Relaxed structures: Cmc21 Si2N2O(110) on F-43m AlP(110)

4 cells of Si2N2O(110) on 5 of AlP(110), with [1-10] along [001]; the film is strained by +4.7% and −0.4% in the plane and −1.9% along its normal. The learned potential PET-MAD placed the film on the substrate, for up to three pairs of terminations. DFT then relaxed up to 6 Å on each side of the interface, with the rest of the substrate held and the rest of the film rigid, and the same atoms of each slab alone.

The strained slab of Cmc21 Si2N2O(110) alone (64 N, 32 O and 64 Si atoms), relaxed in r2SCAN+rVV10:
160
Lattice="0 5.4636 0 -19.3167 0 0 0 0 30.24" pbc="T T F"
N -17.9 4.939 6.726
N -13.071 4.939 6.726
N -8.242 4.939 6.726
N -3.413 4.94 6.726
Si -14.559 4.546 7.169
Si -9.729 4.546 7.168
Si -4.9 4.546 7.169
Si -0.071 4.546 7.168
O -15.101 3.038 7.287
O -10.272 3.038 7.287
O -5.443 3.038 7.288
O -0.614 3.038 7.287
N -15.494 0.321 7.842
N -10.665 0.321 7.842
N -5.836 0.321 7.842
N -1.006 0.321 7.842
Si -17.188 0.061 8.114
Si -12.359 0.061 8.114
Si -7.53 0.061 8.114
Si -2.7 0.061 8.114
Si -14.745 1.806 8.355
Si -9.915 1.806 8.355
Si -5.087 1.806 8.355
Si -0.257 1.806 8.355
N -17.893 1.597 8.661
N -13.064 1.597 8.661
N -8.235 1.597 8.661
N -3.406 1.597 8.661
O -17.334 4.339 9.285
O -12.504 4.339 9.285
O -7.675 4.339 9.285
O -2.846 4.339 9.285
Si -17.153 2.773 9.734
Si -12.323 2.772 9.734
Si -7.494 2.773 9.734
Si -2.665 2.773 9.734
N -15.488 2.328 9.817
N -10.658 2.327 9.817
N -5.829 2.327 9.817
N -1 2.328 9.817
N -17.904 2.618 11.277
N -13.075 2.618 11.277
N -8.246 2.618 11.277
N -3.416 2.618 11.277
Si -14.734 2.194 11.363
Si -9.905 2.194 11.363
Si -5.075 2.194 11.363
Si -0.246 2.194 11.363
O -14.944 0.656 11.88
O -10.115 0.656 11.88
O -5.285 0.656 11.88
O -0.456 0.656 11.88
N -15.48 3.384 12.402
N -10.651 3.384 12.402
N -5.821 3.384 12.402
N -0.992 3.384 12.402
Si -17.153 3.13 12.747
Si -12.324 3.13 12.747
Si -7.495 3.13 12.747
Si -2.665 3.13 12.747
Si -14.735 4.868 12.921
Si -9.906 4.868 12.921
Si -5.076 4.868 12.921
Si -0.247 4.868 12.921
N -17.891 4.615 13.265
N -13.062 4.615 13.265
N -8.232 4.615 13.265
N -3.403 4.615 13.265
O -17.36 1.874 13.783
O -12.53 1.874 13.783
O -7.701 1.874 13.783
O -2.872 1.874 13.783
Si -17.149 0.335 14.312
Si -12.32 0.335 14.312
Si -7.491 0.335 14.312
Si -2.662 0.335 14.312
N -15.491 5.362 14.393
N -10.662 5.362 14.393
N -5.833 5.362 14.393
N -1.004 5.362 14.393
N -17.906 0.195 15.852
N -13.077 0.195 15.852
N -8.248 0.195 15.852
N -3.419 0.195 15.852
Si -14.735 5.221 15.934
Si -9.905 5.221 15.934
Si -5.076 5.221 15.934
Si -0.247 5.221 15.934
O -14.944 3.68 16.458
O -10.115 3.68 16.458
O -5.285 3.68 16.458
O -0.456 3.68 16.458
N -15.48 0.944 16.98
N -10.651 0.944 16.98
N -5.821 0.944 16.98
N -0.992 0.944 16.98
Si -17.153 0.69 17.324
Si -12.324 0.69 17.324
Si -7.495 0.69 17.324
Si -2.665 0.69 17.324
Si -14.735 2.428 17.498
Si -9.906 2.428 17.498
Si -5.076 2.428 17.498
Si -0.247 2.428 17.498
N -17.891 2.175 17.842
N -13.062 2.175 17.842
N -8.232 2.175 17.842
N -3.403 2.175 17.842
O -17.36 4.898 18.361
O -12.53 4.898 18.361
O -7.701 4.898 18.361
O -2.872 4.898 18.361
Si -17.147 3.361 18.883
Si -12.318 3.361 18.883
Si -7.488 3.361 18.883
Si -2.659 3.361 18.883
N -15.486 2.945 18.965
N -10.657 2.945 18.965
N -5.828 2.945 18.965
N -0.999 2.945 18.965
N -17.9 3.228 20.426
N -13.071 3.228 20.426
N -8.242 3.228 20.426
N -3.413 3.228 20.426
Si -14.737 2.794 20.509
Si -9.908 2.794 20.509
Si -5.078 2.794 20.509
Si -0.249 2.794 20.509
O -14.933 1.233 20.969
O -10.104 1.233 20.969
O -5.274 1.233 20.969
O -0.445 1.233 20.969
N -15.476 3.976 21.571
N -10.647 3.976 21.571
N -5.818 3.976 21.571
N -0.989 3.976 21.571
Si -17.156 3.76 21.886
Si -12.327 3.76 21.886
Si -7.498 3.76 21.886
Si -2.669 3.76 21.886
Si -14.771 0.038 22.129
Si -9.941 0.038 22.129
Si -5.112 0.038 22.129
Si -0.283 0.038 22.129
N -17.906 5.249 22.388
N -13.077 5.249 22.388
N -8.248 5.249 22.388
N -3.419 5.249 22.388
O -17.508 2.527 22.954
O -12.678 2.527 22.954
O -7.849 2.527 22.954
O -3.02 2.527 22.954
Si -16.968 1.017 23.064
Si -12.139 1.017 23.064
Si -7.309 1.017 23.064
Si -2.48 1.017 23.064
N -15.485 0.615 23.523
N -10.655 0.615 23.523
N -5.826 0.615 23.523
N -0.997 0.615 23.523
